Relaxed structures from a DFT study of the etch step (*N)2SiF2 + HF(g) + HF(g) → (*N)SiF3 + *NH + HF(g) (HF breaking the Si-N back bond, with a second HF as the proton's relay; once the site has reacted with 1 HF; the site also has a dative bond to *NH2) on β-Si3N4(0001) with 6.0 OH and 6.0 NH per nm²

They can include metastable forms, forms that only their symmetry keeps from distorting, and reference structures, such as a clean host or a free molecule. Many lattices were held, and may come from another functional. Learned potentials proposed many of the starting structures, and made any amorphous part.

A slab (4 F, 38 H, 60 N, 8 O and 45 Si atoms), relaxed in r2SCAN+rVV10 with the first 60 atoms held:
155
Lattice="13.1581 0 0 -6.5791 11.3953 0 0 0 27.5" pbc="T T F"
H 10.907 0.976 6
H 6.859 1.361 6
H 1.971 1.461 6
H 4.328 4.775 6
H 0.28 5.159 6
H 8.55 5.26 6
H -2.251 8.573 6
H 6.859 8.958 6
H 1.971 9.058 6
H 4.546 1.866 6.36
H -0.657 2.727 6.36
H 9.269 3.005 6.359
H -2.033 5.664 6.36
H 5.922 6.525 6.36
H 2.689 6.803 6.359
H 4.546 9.463 6.36
H -0.657 10.323 6.36
H -3.89 10.602 6.359
N 8.772 0 7.197
Si 10.487 0.212 7.197
Si 7.731 1.379 7.197
Si 1.52 2.207 7.197
N -0.203 2.392 7.197
N 4.609 2.426 7.197
N 8.752 2.779 7.197
N 2.193 3.798 7.197
Si 3.908 4.011 7.197
Si 1.152 5.177 7.197
Si 8.099 6.006 7.197
N -1.97 6.225 7.197
N 6.376 6.191 7.197
N 2.173 6.577 7.197
N -4.386 7.597 7.197
Si -2.672 7.809 7.197
Si 7.731 8.975 7.197
Si 1.52 9.804 7.197
N -0.203 9.989 7.197
N 4.609 10.023 7.197
N -4.406 10.375 7.197
N 4.386 0 8.649
N 10.985 1.02 8.649
N 1.97 1.372 8.649
N 6.783 1.406 8.649
Si 5.059 1.591 8.649
Si -1.152 2.42 8.649
Si 9.251 3.586 8.649
N -2.193 3.799 8.649
N 4.406 4.818 8.649
N 0.203 5.205 8.649
N 8.549 5.171 8.649
Si -1.52 5.389 8.649
Si 5.427 6.218 8.649
Si 2.672 7.384 8.649
N 4.386 7.597 8.649
N -2.173 8.617 8.649
N 1.97 8.969 8.649
N 6.782 9.003 8.649
Si 5.059 9.188 8.649
Si -1.152 10.017 8.649
Si -3.908 11.183 8.649
Si 10.497 0.184 10.09
Si 7.744 1.374 10.093
Si 1.517 2.192 10.135
N -0.218 2.396 10.091
N 4.626 2.427 10.098
N 8.768 2.78 10.097
N 2.187 3.787 10.11
Si 3.901 4.007 10.093
Si 1.161 5.175 10.092
Si 8.09 6.015 10.093
N -1.955 6.211 10.099
N 6.364 6.193 10.093
N 2.166 6.59 10.094
N -4.38 7.601 10.113
Si -2.663 7.801 10.101
Si 7.745 8.994 10.1
Si 1.498 9.797 10.098
N -0.222 9.997 10.099
N 4.623 10.004 10.104
N -4.394 10.399 10.107
N 2.203 11.383 10.124
N 6.814 1.374 11.544
Si -1.192 2.414 11.495
N 4.332 4.869 11.516
N 0.219 5.174 11.549
N 8.556 5.183 11.532
N -2.158 8.596 11.55
N 1.933 8.959 11.549
N 6.797 8.988 11.542
N 11.006 0.984 11.561
N 1.918 1.381 11.607
Si 5.091 1.619 11.568
Si 9.231 3.608 11.553
Si -1.501 5.39 11.56
Si 5.415 6.208 11.55
Si 2.662 7.386 11.558
Si 5.091 9.161 11.558
Si -1.183 10.022 11.559
Si -3.923 11.212 11.592
N 4.387 0.028 11.658
N 10.959 3.795 11.656
N 4.374 7.597 11.651
N 4.765 2.609 12.909
N 6.432 6.169 12.907
N -4.446 10.298 12.934
Si 10.457 0.175 12.985
Si 7.733 1.34 12.994
N -0.184 2.393 12.958
N 8.759 2.71 12.952
Si 3.921 4.065 12.988
Si 1.173 5.121 13.006
Si 8.109 6.006 13.005
N -2.006 6.241 12.966
N 2.162 6.522 12.972
Si -2.69 7.829 13.022
Si 7.722 8.921 13.023
Si 1.514 9.789 13.007
N -0.179 10.016 12.965
N 4.569 10.015 12.971
N 2.217 3.767 13.145
N 8.78 7.573 13.141
Si 1.679 2.137 13.227
N 2.194 11.368 13.154
H -0.383 3.239 13.516
H -0.62 1.686 13.573
H 9.511 2.689 13.637
H -2.495 5.624 13.618
H 2.938 6.429 13.631
H 4.095 9.373 13.608
H -0.504 10.722 13.625
H 4.868 2.121 13.792
H 5.941 6.317 13.782
H -3.912 10.496 13.774
F 2.851 1.226 13.922
H -0.582 5.684 14.183
H 1.859 8.018 14.246
H -1.295 8.972 14.246
O 11.01 1.085 14.26
O 6.716 1.302 14.289
H 8.321 4.248 14.282
O 0.147 5.041 14.28
O 4.329 5.019 14.262
O 8.62 5.169 14.316
O -2.205 8.65 14.342
O 6.765 8.908 14.342
O 2.036 8.973 14.326
H 6.044 9.548 14.252
F 1.015 2.055 14.872
H 10.961 0.69 15.136
H 7.101 1.072 15.139
H 4.408 4.511 15.09
H 1.882 2.003 16.014
F 4.59 3.017 16.06
H 3.773 2.615 16.38
F 2.472 2.024 16.793

A slab (4 F, 38 H, 60 N, 8 O and 45 Si atoms), relaxed in r2SCAN+rVV10 with the first 60 atoms held:
155
Lattice="13.1581 0 0 -6.5791 11.3953 0 0 0 27.5" pbc="T T F"
H 10.907 0.976 6
H 6.859 1.361 6
H 1.971 1.461 6
H 4.328 4.775 6
H 0.28 5.159 6
H 8.55 5.26 6
H -2.251 8.573 6
H 6.859 8.958 6
H 1.971 9.058 6
H 4.546 1.866 6.36
H -0.657 2.727 6.36
H 9.269 3.005 6.359
H -2.033 5.664 6.36
H 5.922 6.525 6.36
H 2.689 6.803 6.359
H 4.546 9.463 6.36
H -0.657 10.323 6.36
H -3.89 10.602 6.359
N 8.772 0 7.197
Si 10.487 0.212 7.197
Si 7.731 1.379 7.197
Si 1.52 2.207 7.197
N -0.203 2.392 7.197
N 4.609 2.426 7.197
N 8.752 2.779 7.197
N 2.193 3.798 7.197
Si 3.908 4.011 7.197
Si 1.152 5.177 7.197
Si 8.099 6.006 7.197
N -1.97 6.225 7.197
N 6.376 6.191 7.197
N 2.173 6.577 7.197
N -4.386 7.597 7.197
Si -2.672 7.809 7.197
Si 7.731 8.975 7.197
Si 1.52 9.804 7.197
N -0.203 9.989 7.197
N 4.609 10.023 7.197
N -4.406 10.375 7.197
N 4.386 0 8.649
N 10.985 1.02 8.649
N 1.97 1.372 8.649
N 6.783 1.406 8.649
Si 5.059 1.591 8.649
Si -1.152 2.42 8.649
Si 9.251 3.586 8.649
N -2.193 3.799 8.649
N 4.406 4.818 8.649
N 0.203 5.205 8.649
N 8.549 5.171 8.649
Si -1.52 5.389 8.649
Si 5.427 6.218 8.649
Si 2.672 7.384 8.649
N 4.386 7.597 8.649
N -2.173 8.617 8.649
N 1.97 8.969 8.649
N 6.782 9.003 8.649
Si 5.059 9.188 8.649
Si -1.152 10.017 8.649
Si -3.908 11.183 8.649
Si 10.492 0.187 10.089
Si 7.745 1.377 10.09
Si 1.517 2.194 10.138
N -0.216 2.404 10.088
N 4.62 2.415 10.096
N 8.77 2.781 10.094
N 2.195 3.789 10.119
Si 3.911 3.999 10.093
Si 1.165 5.177 10.093
Si 8.083 6.013 10.094
N -1.956 6.213 10.099
N 6.36 6.194 10.095
N 2.178 6.586 10.098
N -4.381 7.597 10.109
Si -2.664 7.802 10.1
Si 7.744 8.989 10.099
Si 1.495 9.798 10.1
N -0.227 10 10.103
N 4.622 10.006 10.101
N -4.403 10.402 10.111
N 2.199 11.384 10.115
N 10.991 0.998 11.548
N 6.813 1.399 11.537
Si -1.205 2.42 11.484
N 4.392 4.822 11.528
N 0.224 5.179 11.549
N 8.515 5.166 11.539
N -2.166 8.599 11.549
N 1.931 8.96 11.548
N 6.794 8.974 11.538
N 1.904 1.387 11.622
Si 5.095 1.599 11.557
Si 9.23 3.604 11.553
N 10.955 3.808 11.645
Si -1.497 5.396 11.559
Si 5.414 6.209 11.555
Si 2.662 7.395 11.562
Si 5.086 9.173 11.561
Si -1.181 10.019 11.569
Si -3.941 11.214 11.599
N 4.374 0.021 11.672
N 4.379 7.595 11.659
N 4.71 2.534 12.945
N 4.578 10.042 12.945
Si 10.458 0.189 12.991
Si 7.735 1.343 13.004
N -0.211 2.414 12.957
N 8.765 2.716 12.954
Si 3.912 4.041 12.998
Si 1.175 5.131 13.01
Si 8.111 6.002 13.008
N -2.005 6.247 12.964
N 6.407 6.197 12.964
N 2.174 6.518 12.967
Si -2.697 7.829 13.016
Si 7.714 8.923 13.015
Si 1.526 9.796 13.016
N -0.174 10.015 12.969
N -4.476 10.309 12.953
N 8.772 7.571 13.112
N 2.19 11.377 13.128
Si 1.626 2.157 13.239
N 2.215 3.771 13.154
H -0.409 3.27 13.501
H -0.696 1.727 13.57
H 4.333 1.905 13.65
H 9.509 2.678 13.648
H -2.483 5.628 13.623
H 2.942 6.44 13.638
H 6.103 6.906 13.635
H 4.263 9.422 13.688
H -0.488 10.705 13.653
H -3.903 10.463 13.777
F 2.755 1.193 13.964
H -0.573 5.699 14.199
O 11.012 1.085 14.261
O 6.795 1.311 14.338
H 6.133 2.018 14.329
H 8.408 4.231 14.27
O 4.323 4.921 14.313
O 0.149 5.049 14.28
H 5.247 5.216 14.269
O 8.641 5.172 14.312
H 1.844 8.037 14.29
O -2.242 8.661 14.338
O 6.763 8.775 14.332
H -1.325 8.971 14.285
O 2.046 8.985 14.332
H 6.293 9.54 14.691
F 0.987 2.149 14.894
H 11.296 0.568 15.039
H 1.263 1.136 15.859
F 5.683 10.801 15.953
H 6.542 11.159 16.249
F 1.256 0.374 16.478

A slab (3 F, 37 H, 60 N, 8 O and 45 Si atoms), relaxed in r2SCAN+rVV10 with the first 60 atoms held:
153
Lattice="13.1581 0 0 -6.5791 11.3953 0 0 0 27.5" pbc="T T F"
H 10.907 0.976 6
H 6.859 1.361 6
H 1.971 1.461 6
H 4.328 4.775 6
H 0.28 5.159 6
H 8.55 5.26 6
H -2.251 8.573 6
H 6.859 8.958 6
H 1.971 9.058 6
H 4.546 1.866 6.36
H -0.657 2.727 6.36
H 9.269 3.005 6.359
H -2.033 5.664 6.36
H 5.922 6.525 6.36
H 2.689 6.803 6.359
H 4.546 9.463 6.36
H -0.657 10.323 6.36
H -3.89 10.602 6.359
N 8.772 0 7.197
Si 10.487 0.212 7.197
Si 7.731 1.379 7.197
Si 1.52 2.207 7.197
N -0.203 2.392 7.197
N 4.609 2.426 7.197
N 8.752 2.779 7.197
N 2.193 3.798 7.197
Si 3.908 4.011 7.197
Si 1.152 5.177 7.197
Si 8.099 6.006 7.197
N -1.97 6.225 7.197
N 6.376 6.191 7.197
N 2.173 6.577 7.197
N -4.386 7.597 7.197
Si -2.672 7.809 7.197
Si 7.731 8.975 7.197
Si 1.52 9.804 7.197
N -0.203 9.989 7.197
N 4.609 10.023 7.197
N -4.406 10.375 7.197
N 4.386 0 8.649
N 10.985 1.02 8.649
N 1.97 1.372 8.649
N 6.783 1.406 8.649
Si 5.059 1.591 8.649
Si -1.152 2.42 8.649
Si 9.251 3.586 8.649
N -2.193 3.799 8.649
N 4.406 4.818 8.649
N 0.203 5.205 8.649
N 8.549 5.171 8.649
Si -1.52 5.389 8.649
Si 5.427 6.218 8.649
Si 2.672 7.384 8.649
N 4.386 7.597 8.649
N -2.173 8.617 8.649
N 1.97 8.969 8.649
N 6.782 9.003 8.649
Si 5.059 9.188 8.649
Si -1.152 10.017 8.649
Si -3.908 11.183 8.649
N 8.769 0.003 10.114
Si 10.489 0.2 10.095
Si 7.739 1.394 10.094
Si 1.5 2.211 10.097
N -0.224 2.401 10.093
N 4.63 2.419 10.092
N 8.764 2.794 10.099
Si 3.915 3.997 10.109
Si 1.161 5.19 10.11
Si 8.083 6.005 10.096
N -1.946 6.207 10.107
N 6.354 6.186 10.101
N 2.185 6.592 10.097
N -4.383 7.589 10.118
Si -2.66 7.791 10.1
Si 7.745 8.982 10.096
Si 1.504 9.811 10.092
N -0.218 9.989 10.098
N 4.617 10.01 10.099
N -4.378 10.369 10.094
N 2.195 3.802 10.17
N 10.978 1.001 11.548
N 2.008 1.335 11.455
N 6.795 1.43 11.544
Si 5.07 1.573 11.544
N 8.526 5.177 11.546
Si 2.669 7.417 11.549
N 1.95 8.984 11.542
N 6.809 9.024 11.549
Si -1.16 2.406 11.562
Si 9.25 3.61 11.558
N 4.397 4.803 11.575
N 0.241 5.21 11.579
Si -1.49 5.38 11.575
Si 5.413 6.216 11.563
N -2.156 8.584 11.551
Si 5.092 9.194 11.561
Si -1.154 9.988 11.565
Si -3.895 11.176 11.559
N -2.19 3.801 11.658
N 4.39 7.609 11.655
N -2.174 11.376 11.663
H 2.068 1.936 12.272
N -0.174 2.431 12.938
N 4.521 2.43 12.925
N 2.185 6.55 12.945
Si 10.463 0.225 13.001
Si 7.722 1.363 13.005
N 8.752 2.738 12.964
Si 8.129 6.035 13.005
N -2.017 6.242 12.972
N 6.428 6.245 12.952
Si -2.683 7.829 13.025
Si 7.741 8.981 13.023
Si 1.54 9.811 13.01
N -0.16 9.997 12.973
N 4.57 10.051 12.966
N -4.428 10.369 12.973
N 8.762 0.001 13.138
Si 3.962 4.039 13.072
Si 1.151 5.181 13.063
N -4.379 7.613 13.143
H 0.296 1.566 13.175
H 4.106 1.807 13.612
H 9.533 2.648 13.614
N 2.281 3.948 13.572
H -2.491 5.619 13.63
H 2.951 6.486 13.614
H 6.121 6.957 13.618
H 4.115 9.419 13.627
H -0.475 10.707 13.637
H -0.642 2.761 13.773
H -3.775 10.43 13.751
H 8.449 4.238 14.208
H 5.512 5.153 14.173
H -0.611 5.814 14.225
O 10.939 1.111 14.307
O 6.752 1.321 14.32
H 6.032 1.97 14.288
O 4.61 4.824 14.347
O 8.633 5.189 14.309
H 1.87 8.057 14.293
O -2.213 8.673 14.336
O 6.753 8.909 14.323
H -1.293 8.975 14.265
O 2.084 9.004 14.324
H 6.057 9.584 14.279
O 0.164 5.239 14.357
H 10.518 0.849 15.133
Si 2.083 3.417 15.18
F 3.19 2.303 15.444
F 0.732 2.683 15.521
F 2.288 4.523 16.274

A slab (3 F, 37 H, 60 N, 8 O and 45 Si atoms), relaxed in r2SCAN+rVV10 with the first 60 atoms held:
153
Lattice="13.1581 0 0 -6.5791 11.3953 0 0 0 27.5" pbc="T T F"
H 10.907 0.976 6
H 6.859 1.361 6
H 1.971 1.461 6
H 4.328 4.775 6
H 0.28 5.159 6
H 8.55 5.26 6
H -2.251 8.573 6
H 6.859 8.958 6
H 1.971 9.058 6
H 4.546 1.866 6.36
H -0.657 2.727 6.36
H 9.269 3.005 6.359
H -2.033 5.664 6.36
H 5.922 6.525 6.36
H 2.689 6.803 6.359
H 4.546 9.463 6.36
H -0.657 10.323 6.36
H -3.89 10.602 6.359
N 8.772 0 7.197
Si 10.487 0.212 7.197
Si 7.731 1.379 7.197
Si 1.52 2.207 7.197
N -0.203 2.392 7.197
N 4.609 2.426 7.197
N 8.752 2.779 7.197
N 2.193 3.798 7.197
Si 3.908 4.011 7.197
Si 1.152 5.177 7.197
Si 8.099 6.006 7.197
N -1.97 6.225 7.197
N 6.376 6.191 7.197
N 2.173 6.577 7.197
N -4.386 7.597 7.197
Si -2.672 7.809 7.197
Si 7.731 8.975 7.197
Si 1.52 9.804 7.197
N -0.203 9.989 7.197
N 4.609 10.023 7.197
N -4.406 10.375 7.197
N 4.386 0 8.649
N 10.985 1.02 8.649
N 1.97 1.372 8.649
N 6.783 1.406 8.649
Si 5.059 1.591 8.649
Si -1.152 2.42 8.649
Si 9.251 3.586 8.649
N -2.193 3.799 8.649
N 4.406 4.818 8.649
N 0.203 5.205 8.649
N 8.549 5.171 8.649
Si -1.52 5.389 8.649
Si 5.427 6.218 8.649
Si 2.672 7.384 8.649
N 4.386 7.597 8.649
N -2.173 8.617 8.649
N 1.97 8.969 8.649
N 6.782 9.003 8.649
Si 5.059 9.188 8.649
Si -1.152 10.017 8.649
Si -3.908 11.183 8.649
N 8.766 0.003 10.116
Si 10.485 0.2 10.094
Si 7.737 1.396 10.096
Si 1.502 2.213 10.094
N -0.224 2.402 10.096
N 4.628 2.42 10.093
N 8.767 2.792 10.099
Si 3.914 3.998 10.108
Si 1.16 5.191 10.115
Si 8.085 6.003 10.096
N -1.945 6.206 10.108
N 6.357 6.183 10.098
N 2.184 6.592 10.096
N -4.381 7.587 10.117
Si -2.66 7.791 10.101
Si 7.747 8.98 10.094
Si 1.502 9.81 10.093
N -0.221 9.991 10.099
N 4.617 10.013 10.097
N -4.376 10.366 10.092
N 2.194 3.803 10.165
N 2.008 1.334 11.447
N 10.973 1 11.549
N 6.792 1.436 11.546
N 8.528 5.173 11.545
Si 2.677 7.417 11.544
N 1.948 8.98 11.541
N 6.807 9.017 11.543
Si 5.066 1.583 11.551
Si -1.158 2.401 11.563
Si 9.253 3.606 11.559
N 4.396 4.804 11.572
N 0.242 5.213 11.59
Si -1.488 5.381 11.576
Si 5.415 6.216 11.558
N 4.395 7.611 11.646
N -2.16 8.589 11.551
Si 5.094 9.194 11.556
Si -1.159 9.993 11.567
Si -3.899 11.175 11.558
N -2.184 3.797 11.666
N -2.176 11.384 11.67
H 2.046 1.92 12.274
N 4.519 2.443 12.944
N 6.431 6.248 12.947
N 2.219 6.545 12.94
Si 10.455 0.219 12.999
Si 7.72 1.361 13.006
N -0.181 2.372 12.962
N 8.754 2.732 12.963
Si 8.13 6.03 13.004
N -2.026 6.245 12.967
Si -2.69 7.834 13.025
Si 7.737 8.973 13.018
Si 1.535 9.805 13.01
N -0.164 9.994 12.974
N 4.569 10.05 12.962
N -4.441 10.359 12.957
H 0.232 1.462 13.145
Si 3.945 4.058 13.075
Si 1.15 5.211 13.083
N -4.383 7.609 13.141
N 2.177 11.391 13.14
N 2.253 3.94 13.548
H 4.062 1.789 13.574
H 9.53 2.649 13.62
H -2.489 5.624 13.633
H 2.99 6.479 13.605
H 6.13 6.969 13.607
H 4.118 9.415 13.623
H -0.479 10.698 13.643
H -0.717 2.624 13.785
H -3.862 10.509 13.778
H 5.483 5.208 14.13
H 8.437 4.237 14.219
H -0.622 5.909 14.156
O 10.927 1.097 14.316
O 6.748 1.326 14.319
H 6.023 1.97 14.267
O 4.584 4.878 14.326
O 8.63 5.186 14.31
H 1.88 8.045 14.279
O -2.217 8.665 14.343
O 6.75 8.905 14.319
H -1.295 8.96 14.281
O 2.08 8.995 14.322
H 6.057 9.582 14.277
O 0.161 5.362 14.359
F 2.25 1.456 14.574
Si 1.95 2.987 14.92
H 10.483 0.842 15.132
F 0.531 2.991 15.588
F 2.97 3.299 16.078

A slab (3 F, 37 H, 60 N, 8 O and 45 Si atoms), relaxed in r2SCAN+rVV10 with the first 60 atoms held:
153
Lattice="13.1581 0 0 -6.5791 11.3953 0 0 0 27.5" pbc="T T F"
H 10.907 0.976 6
H 6.859 1.361 6
H 1.971 1.461 6
H 4.328 4.775 6
H 0.28 5.159 6
H 8.55 5.26 6
H -2.251 8.573 6
H 6.859 8.958 6
H 1.971 9.058 6
H 4.546 1.866 6.36
H -0.657 2.727 6.36
H 9.269 3.005 6.359
H -2.033 5.664 6.36
H 5.922 6.525 6.36
H 2.689 6.803 6.359
H 4.546 9.463 6.36
H -0.657 10.323 6.36
H -3.89 10.602 6.359
N 8.772 0 7.197
Si 10.487 0.212 7.197
Si 7.731 1.379 7.197
Si 1.52 2.207 7.197
N -0.203 2.392 7.197
N 4.609 2.426 7.197
N 8.752 2.779 7.197
N 2.193 3.798 7.197
Si 3.908 4.011 7.197
Si 1.152 5.177 7.197
Si 8.099 6.006 7.197
N -1.97 6.225 7.197
N 6.376 6.191 7.197
N 2.173 6.577 7.197
N -4.386 7.597 7.197
Si -2.672 7.809 7.197
Si 7.731 8.975 7.197
Si 1.52 9.804 7.197
N -0.203 9.989 7.197
N 4.609 10.023 7.197
N -4.406 10.375 7.197
N 4.386 0 8.649
N 10.985 1.02 8.649
N 1.97 1.372 8.649
N 6.783 1.406 8.649
Si 5.059 1.591 8.649
Si -1.152 2.42 8.649
Si 9.251 3.586 8.649
N -2.193 3.799 8.649
N 4.406 4.818 8.649
N 0.203 5.205 8.649
N 8.549 5.171 8.649
Si -1.52 5.389 8.649
Si 5.427 6.218 8.649
Si 2.672 7.384 8.649
N 4.386 7.597 8.649
N -2.173 8.617 8.649
N 1.97 8.969 8.649
N 6.782 9.003 8.649
Si 5.059 9.188 8.649
Si -1.152 10.017 8.649
Si -3.908 11.183 8.649
N 8.769 0.004 10.107
Si 10.489 0.197 10.094
Si 7.741 1.395 10.095
Si 1.499 2.21 10.096
N -0.224 2.401 10.1
N 4.628 2.419 10.092
N 8.765 2.796 10.101
Si 3.917 3.997 10.106
Si 1.163 5.19 10.107
Si 8.084 6.005 10.097
N -1.943 6.208 10.107
N 6.355 6.186 10.1
N 2.184 6.593 10.099
N -4.382 7.589 10.116
Si -2.661 7.793 10.101
Si 7.743 8.981 10.097
Si 1.504 9.814 10.091
N -0.219 9.99 10.097
N 4.617 10.008 10.097
N -4.385 10.373 10.096
N 2.196 3.8 10.173
N 10.981 0.993 11.54
N 2.01 1.34 11.463
N 6.796 1.432 11.543
Si 5.077 1.573 11.542
N 8.526 5.177 11.548
Si 2.673 7.43 11.545
N 1.946 8.987 11.54
N 6.807 9.022 11.549
Si -1.177 2.398 11.562
Si 9.244 3.606 11.566
N 4.394 4.81 11.568
N 0.244 5.203 11.582
Si -1.493 5.38 11.574
Si 5.414 6.221 11.561
N -2.157 8.586 11.551
Si 5.09 9.202 11.566
Si -1.153 9.989 11.567
Si -3.894 11.173 11.56
N -2.192 3.801 11.661
N 4.392 7.612 11.652
N -2.174 11.378 11.664
H 2.252 1.971 12.223
N 4.506 2.437 12.911
Si 10.455 0.231 13.02
Si 7.721 1.363 13.011
N -0.3 2.351 13.021
N 8.744 2.742 12.973
Si 8.127 6.033 13.008
N -2.015 6.242 12.974
N 6.425 6.242 12.956
N 2.191 6.571 12.95
Si -2.686 7.831 13.025
Si 7.738 8.98 13.024
Si 1.541 9.817 13.013
N -0.162 9.995 12.974
N 4.567 10.057 12.963
N -4.426 10.366 12.972
N 8.756 0.004 13.121
H 0.513 1.763 13.117
Si 3.959 4.045 13.06
Si 1.165 5.214 13.055
N -4.381 7.612 13.137
H 4.153 1.818 13.634
H 9.518 2.622 13.632
H -0.272 3.157 13.629
N 2.269 3.951 13.561
H -2.507 5.622 13.622
H 2.955 6.516 13.623
H 6.123 6.962 13.617
H -0.475 10.704 13.639
H 4.146 9.433 13.651
H -3.772 10.424 13.75
H 11.717 1.562 14.169
H 8.471 4.242 14.222
H 5.491 5.171 14.172
H -0.633 5.782 14.2
O 10.86 1.102 14.331
O 6.741 1.307 14.317
H 6.069 2.002 14.346
O 4.59 4.834 14.34
O 0.147 5.209 14.33
O 8.641 5.196 14.311
H 1.846 8.075 14.322
O -2.217 8.675 14.336
O 6.759 8.9 14.328
H -1.298 8.979 14.267
O 2.081 9.014 14.328
H 6.081 9.593 14.33
Si 2.126 3.483 15.201
F 3.263 2.412 15.492
F 0.792 2.717 15.537
F 2.288 4.635 16.25

A slab (3 F, 37 H, 60 N, 8 O and 45 Si atoms), relaxed in r2SCAN+rVV10 with the first 60 atoms held:
153
Lattice="13.1581 0 0 -6.5791 11.3953 0 0 0 27.5" pbc="T T F"
H 10.907 0.976 6
H 6.859 1.361 6
H 1.971 1.461 6
H 4.328 4.775 6
H 0.28 5.159 6
H 8.55 5.26 6
H -2.251 8.573 6
H 6.859 8.958 6
H 1.971 9.058 6
H 4.546 1.866 6.36
H -0.657 2.727 6.36
H 9.269 3.005 6.359
H -2.033 5.664 6.36
H 5.922 6.525 6.36
H 2.689 6.803 6.359
H 4.546 9.463 6.36
H -0.657 10.323 6.36
H -3.89 10.602 6.359
N 8.772 0 7.197
Si 10.487 0.212 7.197
Si 7.731 1.379 7.197
Si 1.52 2.207 7.197
N -0.203 2.392 7.197
N 4.609 2.426 7.197
N 8.752 2.779 7.197
N 2.193 3.798 7.197
Si 3.908 4.011 7.197
Si 1.152 5.177 7.197
Si 8.099 6.006 7.197
N -1.97 6.225 7.197
N 6.376 6.191 7.197
N 2.173 6.577 7.197
N -4.386 7.597 7.197
Si -2.672 7.809 7.197
Si 7.731 8.975 7.197
Si 1.52 9.804 7.197
N -0.203 9.989 7.197
N 4.609 10.023 7.197
N -4.406 10.375 7.197
N 4.386 0 8.649
N 10.985 1.02 8.649
N 1.97 1.372 8.649
N 6.783 1.406 8.649
Si 5.059 1.591 8.649
Si -1.152 2.42 8.649
Si 9.251 3.586 8.649
N -2.193 3.799 8.649
N 4.406 4.818 8.649
N 0.203 5.205 8.649
N 8.549 5.171 8.649
Si -1.52 5.389 8.649
Si 5.427 6.218 8.649
Si 2.672 7.384 8.649
N 4.386 7.597 8.649
N -2.173 8.617 8.649
N 1.97 8.969 8.649
N 6.782 9.003 8.649
Si 5.059 9.188 8.649
Si -1.152 10.017 8.649
Si -3.908 11.183 8.649
N 8.769 0.003 10.114
Si 10.489 0.199 10.095
Si 7.739 1.394 10.094
Si 1.499 2.211 10.097
N -0.224 2.401 10.094
N 4.63 2.419 10.092
N 8.765 2.794 10.099
Si 3.915 3.997 10.109
Si 1.161 5.19 10.11
Si 8.083 6.005 10.096
N -1.946 6.207 10.107
N 6.354 6.186 10.101
N 2.184 6.592 10.097
N -4.383 7.589 10.118
Si -2.66 7.791 10.1
Si 7.745 8.982 10.096
Si 1.504 9.811 10.092
N -0.218 9.988 10.098
N 4.617 10.01 10.099
N -4.378 10.369 10.094
N 2.195 3.802 10.17
N 10.979 1 11.548
N 2.008 1.335 11.455
N 6.795 1.43 11.544
Si 5.07 1.573 11.544
N 8.526 5.177 11.546
Si 2.669 7.417 11.549
N 1.949 8.984 11.542
N 6.808 9.024 11.549
Si -1.16 2.406 11.562
Si 9.25 3.61 11.558
N 4.397 4.803 11.575
N 0.241 5.21 11.579
Si -1.49 5.38 11.574
Si 5.413 6.216 11.563
N -2.156 8.584 11.551
Si 5.092 9.193 11.561
Si -1.154 9.988 11.565
Si -3.895 11.176 11.559
N -2.19 3.801 11.658
N 4.39 7.609 11.655
N -2.174 11.376 11.663
H 2.064 1.935 12.273
N -0.175 2.431 12.939
N 4.521 2.43 12.925
N 2.185 6.55 12.945
Si 10.463 0.225 13.001
Si 7.722 1.363 13.005
N 8.753 2.738 12.964
Si 8.129 6.035 13.006
N -2.017 6.242 12.972
N 6.428 6.246 12.952
Si -2.683 7.829 13.025
Si 7.741 8.981 13.023
Si 1.54 9.811 13.01
N -0.16 9.998 12.973
N 4.57 10.05 12.966
N -4.428 10.369 12.973
N 8.762 0.001 13.138
Si 3.962 4.039 13.072
Si 1.151 5.181 13.063
N -4.38 7.614 13.142
H 0.291 1.566 13.181
H 4.107 1.807 13.612
H 9.534 2.647 13.614
N 2.281 3.948 13.572
H -2.491 5.619 13.629
H 2.951 6.486 13.614
H 6.122 6.957 13.618
H 4.114 9.419 13.626
H -0.475 10.707 13.637
H -0.641 2.768 13.772
H -3.775 10.43 13.751
H 8.45 4.238 14.209
H 5.512 5.154 14.173
H -0.612 5.814 14.224
O 10.939 1.111 14.307
O 6.753 1.321 14.321
H 6.033 1.971 14.29
O 4.61 4.824 14.347
O 8.633 5.189 14.309
H 1.87 8.057 14.293
O -2.213 8.674 14.336
O 6.753 8.908 14.323
H -1.293 8.975 14.265
O 2.084 9.004 14.324
H 6.056 9.583 14.278
O 0.163 5.238 14.356
H 10.519 0.847 15.134
Si 2.084 3.419 15.181
F 3.194 2.309 15.448
F 0.735 2.682 15.522
F 2.286 4.527 16.274
